Relaxed point defects in Tb5Cu2Bi (I4/mcm)

Each is one defect in a periodic cell, named by the atoms that it adds and removes. Nearby atoms may have rearranged, and its site needn't be the most stable one. Unless it was free, the lattice is the bulk crystal's, which may come from another functional.

One Tb vacancy (Bi8Cu16Tb39), relaxed in r2SCAN:
63
Lattice="-7.9708 -7.9708 0 7.9708 -7.9708 0 0 0 12.9566" pbc="T T T"
Cu 1.098 -12.878 0
Cu -1.04 -10.941 0
Cu -4.907 -9.069 0
Cu 2.97 -9.011 0
Tb 0 -7.971 0
Cu -2.97 -6.931 0
Cu 4.907 -6.872 0
Cu 1.04 -5 0
Tb -3.985 -3.985 0
Tb 3.985 -3.985 0
Cu -1.098 -3.063 0
Tb -1.176 -13.301 1.758
Tb 1.203 -10.73 1.816
Tb -2.76 -9.174 1.816
Tb 5.33 -9.147 1.758
Tb -5.33 -6.794 1.758
Tb 2.76 -6.768 1.816
Tb -1.203 -5.211 1.816
Tb 1.176 -2.641 1.758
Bi 0 -7.971 3.247
Bi -3.985 -3.985 3.221
Bi 3.985 -3.985 3.221
Bi 0 0 3.263
Tb 1.231 -13.19 4.673
Tb -1.225 -10.755 4.667
Tb -5.219 -9.202 4.673
Tb 2.784 -9.196 4.667
Tb -2.784 -6.746 4.667
Tb 5.219 -6.74 4.673
Tb 1.225 -5.187 4.667
Tb -1.231 -2.752 4.673
Cu -1.045 -13 6.478
Cu 1.05 -10.907 6.478
Cu -2.936 -9.02 6.478
Cu 5.03 -9.016 6.478
Tb 0 -7.971 6.478
Cu -5.03 -6.926 6.478
Cu 2.936 -6.921 6.478
Cu -1.05 -5.034 6.478
Tb -3.985 -3.985 6.478
Tb 3.985 -3.985 6.478
Cu 1.045 -2.941 6.478
Tb 0 0 6.478
Tb 1.231 -13.19 8.284
Tb -1.225 -10.755 8.289
Tb -5.219 -9.202 8.284
Tb 2.784 -9.196 8.289
Tb -2.784 -6.746 8.289
Tb 5.219 -6.74 8.284
Tb 1.225 -5.187 8.289
Tb -1.231 -2.752 8.284
Bi 0 -7.971 9.71
Bi -3.985 -3.985 9.735
Bi 3.985 -3.985 9.735
Bi 0 0 9.694
Tb 1.203 -10.73 11.14
Tb -2.76 -9.174 11.14
Tb 2.76 -6.768 11.14
Tb -1.203 -5.211 11.14
Tb -1.176 -13.301 11.199
Tb 5.33 -9.147 11.199
Tb -5.33 -6.794 11.199
Tb 1.176 -2.641 11.199

One Cu vacancy (Bi8Cu15Tb40, net moment 1.1 μB), relaxed in r2SCAN:
63
Lattice="-7.9708 -7.9708 0 7.9708 -7.9708 0 0 0 12.9566" pbc="T T T"
Cu 1.075 -12.947 0
Cu -0.99 -10.881 0
Cu -5.051 -9.036 0
Tb -0.185 -7.938 0
Tb 7.888 -7.936 0
Cu -2.964 -6.949 0
Cu 5.073 -6.884 0
Cu 1.101 -5.074 0
Tb -3.952 -4.171 0
Tb 4.02 -4.068 0
Cu -1.088 -2.885 0
Tb -1.174 -13.13 1.828
Tb 1.24 -10.716 1.824
Tb -2.804 -9.226 1.812
Tb 5.18 -9.204 1.793
Tb -5.24 -6.789 1.812
Tb 2.753 -6.776 1.793
Tb -1.173 -5.159 1.807
Tb 1.249 -2.736 1.782
Bi 3.987 -11.95 3.227
Bi 0.006 -7.969 3.227
Bi 7.953 -7.976 3.237
Bi 3.981 -4.003 3.237
Tb 1.22 -13.166 4.674
Tb -1.21 -10.736 4.674
Tb -5.208 -9.194 4.69
Tb 2.772 -9.184 4.686
Tb 5.192 -6.764 4.656
Tb -2.762 -6.747 4.665
Tb 1.222 -5.202 4.676
Tb -1.217 -2.763 4.676
Tb -0.012 -15.924 6.478
Cu -1.052 -13.008 6.478
Tb -3.968 -11.968 6.478
Tb 3.981 -11.958 6.478
Cu 1.051 -10.906 6.478
Cu -2.925 -9.02 6.478
Cu 5.038 -9.018 6.478
Tb -0.001 -7.975 6.478
Cu -5.034 -6.911 6.478
Cu 2.938 -6.918 6.478
Cu -1.054 -5.04 6.478
Cu 1.055 -2.931 6.478
Tb 1.22 -13.166 8.283
Tb -1.21 -10.736 8.283
Tb -5.208 -9.194 8.266
Tb 2.772 -9.184 8.27
Tb 5.192 -6.764 8.301
Tb -2.762 -6.747 8.292
Tb 1.222 -5.202 8.28
Tb -1.217 -2.763 8.28
Bi 3.987 -11.95 9.73
Bi 0.006 -7.969 9.73
Bi 7.953 -7.976 9.72
Bi 3.981 -4.003 9.72
Tb -1.174 -13.13 11.129
Tb 1.24 -10.716 11.133
Tb -2.804 -9.226 11.145
Tb -5.24 -6.789 11.145
Tb -1.173 -5.159 11.15
Tb 5.18 -9.204 11.164
Tb 2.753 -6.776 11.164
Tb 1.249 -2.736 11.174

One Bi vacancy (Bi7Cu16Tb40), relaxed in r2SCAN:
63
Lattice="-7.9708 -7.9708 0 7.9708 -7.9708 0 0 0 12.9566" pbc="T T T"
Cu 1.038 -13.027 0.04
Cu -1.058 -10.912 0.015
Cu -5.056 -9.009 0.04
Cu 2.942 -9.029 0.015
Tb 0 -7.971 0.002
Cu -2.942 -6.913 0.015
Cu 5.056 -6.933 0.04
Cu 1.058 -5.029 0.015
Tb -3.985 -3.985 0.021
Tb 3.985 -3.985 0.021
Cu -1.038 -2.915 0.04
Tb 0 0 0.021
Tb -1.23 -13.186 1.813
Tb 1.211 -10.744 1.81
Tb -2.774 -9.182 1.81
Tb 5.215 -9.201 1.813
Tb 2.774 -6.76 1.81
Tb -5.215 -6.741 1.813
Tb -1.211 -5.197 1.81
Tb 1.23 -2.756 1.813
Bi 0 -7.971 3.239
Bi -3.985 -3.985 3.239
Bi 3.985 -3.985 3.239
Tb 1.23 -13.186 4.665
Tb -1.211 -10.744 4.668
Tb -5.215 -9.201 4.665
Tb 2.774 -9.182 4.668
Tb -2.774 -6.76 4.668
Tb 5.215 -6.741 4.665
Tb 1.211 -5.197 4.668
Tb -1.23 -2.756 4.665
Cu -1.038 -13.027 6.438
Cu 5.056 -9.009 6.438
Cu -5.056 -6.933 6.438
Cu 1.038 -2.915 6.438
Cu 1.058 -10.912 6.463
Cu -2.942 -9.029 6.463
Tb 0 -7.971 6.476
Cu 2.942 -6.913 6.463
Cu -1.058 -5.029 6.463
Tb -3.985 -3.985 6.458
Tb 3.985 -3.985 6.458
Tb 0 0 6.457
Tb 1.217 -13.183 8.266
Tb -1.219 -10.743 8.268
Tb -5.212 -9.188 8.266
Tb 2.772 -9.19 8.268
Tb -2.772 -6.751 8.268
Tb 5.212 -6.753 8.266
Tb 1.219 -5.199 8.268
Tb -1.217 -2.759 8.266
Bi 0 -7.971 9.717
Bi -3.985 -3.985 9.717
Bi 3.985 -3.985 9.717
Bi 0 0 9.717
Tb -1.217 -13.183 11.169
Tb 1.219 -10.743 11.167
Tb -2.772 -9.19 11.167
Tb 5.212 -9.188 11.169
Tb -5.212 -6.753 11.169
Tb 2.772 -6.751 11.167
Tb -1.219 -5.199 11.167
Tb 1.217 -2.759 11.169
